Computed properties of Zr5TiN (Cm)

Zr5TiN was built from Zr6N (P-31m; itself a constructed crystal) by replacing 16.7% of the Zr by Ti in an ordered pattern.

r2SCAN: meta-GGA DFT (VASP), gave the structure
PBEsol: plane-wave DFT (VASP), relaxed for itself
PET-OMat-S: machine-learned potential, relaxed for itself
BEEF-vdW: plane-wave DFT (VASP), relaxed for itself

Computing times, on virtual CPUs of a shared Intel Xeon server
Method | k-points | One run
r2SCAN (VASP) | 8×8×7 | not given
PBEsol (VASP) | 8×8×7 | not given
BEEF-vdW (VASP) | 8×8×7 | not given
PET-OMat-S | n/a | under 1 s on 1 CPU
PBEsol+DMFT (w2dynamics) | 6×8×8 | 6.2 min on 8 CPUs
One run is the wall time to compute the 7-atom cell from scratch, at fixed geometry with those k-points, plus any analysis of its bands, orbitals and charges, which differs between methods. DMFT's k-points and times are for primitive cells, which can have fewer atoms, and one run covers its bands and all the iterations of its loop.

BEEF-vdW is a GGA with nonlocal correlation for dispersion forces, fitted with surface chemistry in mind. The density of states is a broadened average over interpolated bands, and can be 20% or more from the value at the Fermi level itself.

data_Zr5TiN
_symmetry_space_group_name_H-M 'Cm'
_symmetry_Int_Tables_number 8
_cell_length_a 5.511
_cell_length_b 9.864
_cell_length_c 5.111
_cell_angle_alpha 90
_cell_angle_beta 90.88
_cell_angle_gamma 90
loop_
_atom_site_label
_atom_site_fract_x
_atom_site_fract_y
_atom_site_fract_z
N1 0.0039 0 0.0084
Ti1 0.3157 0 0.2464
Zr1 0.6701 0 0.7459
Zr2 0.3294 0.3382 0.2498
Zr3 0.1758 0.158 0.7499

At 0 K, PET-OMat-S finds no imaginary vibration in a supercell of 56 atoms. Its r2SCAN energy of mixing from Zr6N and Ti6N in the P-31m structure is +27 meV/atom.

Formation energy (eV/atom): r2SCAN gives −0.577, PBEsol gives −0.558, PET-OMat-S gives −0.524, BEEF-vdW gives −0.475
Volume per atom (Å³): r2SCAN gives 19.84, PBEsol gives 19.12, PET-OMat-S gives 19.77, BEEF-vdW gives 19.84
Bulk modulus (GPa): PET-OMat-S gives 102
Density of states within 0.4 eV of E_F (states/eV per atom): r2SCAN gives 0.87, PBEsol gives 1.00, BEEF-vdW gives 1.01

It has no band gap in r2SCAN, and the states at the Fermi level are mainly Zr d and Ti d. Dynamical mean-field theory (PBEsol+DMFT in w2dynamics; U = 4.6 eV and J = 0.57 eV on Ti d; a static U of 6 eV on N p) describes the paramagnet at 600 K. Such results depend on U and J, and some true Mott insulators stay metals. The paramagnet is a Fermi liquid. It has a mass enhancement of 1.1 and no large unscreened d moment.